Relaxed structures: Fm-3m Cu(100) on Pnma Ca2Si(001)

6 cells of Cu(100) on 1 of Ca2Si(001), with [011] along [010]; the film is strained by +0.2% and −4.7% in the plane and +2.8% along its normal. The learned potential PET-MAD placed the film on the substrate, for up to three pairs of terminations. DFT then relaxed up to 6 Å on each side of the interface, with the rest of the substrate held and the rest of the film rigid, and the same atoms of each slab alone.

The interface (Ca20Cu42Si10), relaxed in r2SCAN+rVV10:
72
Lattice="4.809 0 0 0 7.5898 0 0 0 48" pbc="T T F"
Ca 3.606 3.542 7.295
Si 1.2 1.941 7.925
Ca 1.194 6.577 7.94
Ca 3.605 1.074 9.414
Si 3.599 5.679 9.569
Ca 1.201 3.678 10.318
Ca 1.206 7.482 11.587
Si 3.607 1.921 12.259
Ca 3.607 4.967 12.52
Ca 1.202 2.623 13.872
Si 1.202 5.669 14.132
Ca 3.607 0.145 14.803
Ca 3.607 3.94 16.088
Si 1.202 1.874 16.759
Ca 1.202 6.418 17.019
Ca 3.607 1.172 18.371
Si 3.607 5.716 18.631
Ca 1.202 3.65 19.302
Ca 1.202 7.444 20.587
Si 3.607 1.921 21.258
Ca 3.607 4.967 21.518
Ca 1.202 2.623 22.87
Si 1.202 5.669 23.131
Ca 3.607 0.148 23.794
Ca 3.609 3.94 24.974
Si 1.205 1.705 25.571
Ca 1.205 6.468 26.293
Ca 3.61 1.036 27.477
Ca 1.206 3.507 27.783
Si 3.611 5.558 27.997
Cu 0.009 6.972 29.724
Cu 2.407 6.978 29.726
Cu 0.012 1.917 29.973
Cu 2.407 1.922 29.974
Cu 2.437 4.503 29.951
Cu 4.785 4.498 29.952
Cu 1.209 0.602 31.665
Cu 3.613 0.62 31.692
Cu 1.208 3.232 31.717
Cu 3.613 3.199 31.744
Cu 1.208 5.752 31.711
Cu 3.612 5.768 31.747
Cu 0.013 1.921 33.52
Cu 2.404 1.921 33.52
Cu 0.004 4.469 33.551
Cu 2.413 4.469 33.551
Cu 0.01 6.999 33.554
Cu 2.407 6.999 33.554
Cu 1.209 0.669 35.371
Cu 3.613 0.669 35.371
Cu 1.209 3.199 35.371
Cu 3.613 3.199 35.371
Cu 1.209 5.729 35.371
Cu 3.613 5.729 35.371
Cu 0.007 1.933 37.178
Cu 2.411 1.933 37.178
Cu 0.007 4.463 37.178
Cu 2.411 4.463 37.178
Cu 0.007 6.993 37.178
Cu 2.411 6.993 37.178
Cu 1.208 0.666 39
Cu 3.613 0.666 39
Cu 1.208 3.196 39
Cu 3.613 3.196 39
Cu 1.208 5.726 39
Cu 3.613 5.726 39
Cu 0.007 1.931 40.772
Cu 2.412 1.931 40.772
Cu 0.007 4.461 40.772
Cu 2.412 4.461 40.772
Cu 0.007 6.991 40.772
Cu 2.412 6.991 40.772

The strained slab of Fm-3m Cu(100) alone (Cu42), relaxed in r2SCAN+rVV10:
42
Lattice="4.809 0 0 0 7.5898 0 0 0 24" pbc="T T F"
Cu 0.009 1.943 6.598
Cu 2.413 1.941 6.598
Cu 0.01 4.472 6.598
Cu 2.414 4.47 6.598
Cu 0.011 7.001 6.598
Cu 2.416 6.999 6.598
Cu 1.212 0.676 8.373
Cu 3.616 0.676 8.373
Cu 1.21 3.206 8.372
Cu 3.615 3.206 8.372
Cu 1.211 5.736 8.374
Cu 3.616 5.736 8.374
Cu 0.009 1.942 10.194
Cu 2.413 1.943 10.194
Cu 0.007 4.471 10.195
Cu 2.412 4.472 10.195
Cu 0.009 7.001 10.195
Cu 2.414 7.003 10.195
Cu 1.211 0.678 12.001
Cu 3.616 0.678 12.001
Cu 1.211 3.208 12.001
Cu 3.616 3.208 12.001
Cu 1.211 5.737 12.001
Cu 3.616 5.737 12.001
Cu 0.01 1.942 13.808
Cu 2.414 1.942 13.808
Cu 0.01 4.472 13.808
Cu 2.414 4.472 13.808
Cu 0.01 7.002 13.808
Cu 2.414 7.002 13.808
Cu 1.211 0.675 15.63
Cu 3.615 0.675 15.63
Cu 1.211 3.205 15.63
Cu 3.615 3.205 15.63
Cu 1.211 5.735 15.63
Cu 3.615 5.735 15.63
Cu 0.01 1.94 17.402
Cu 2.415 1.94 17.402
Cu 0.01 4.47 17.402
Cu 2.415 4.47 17.402
Cu 0.01 7 17.402
Cu 2.415 7 17.402
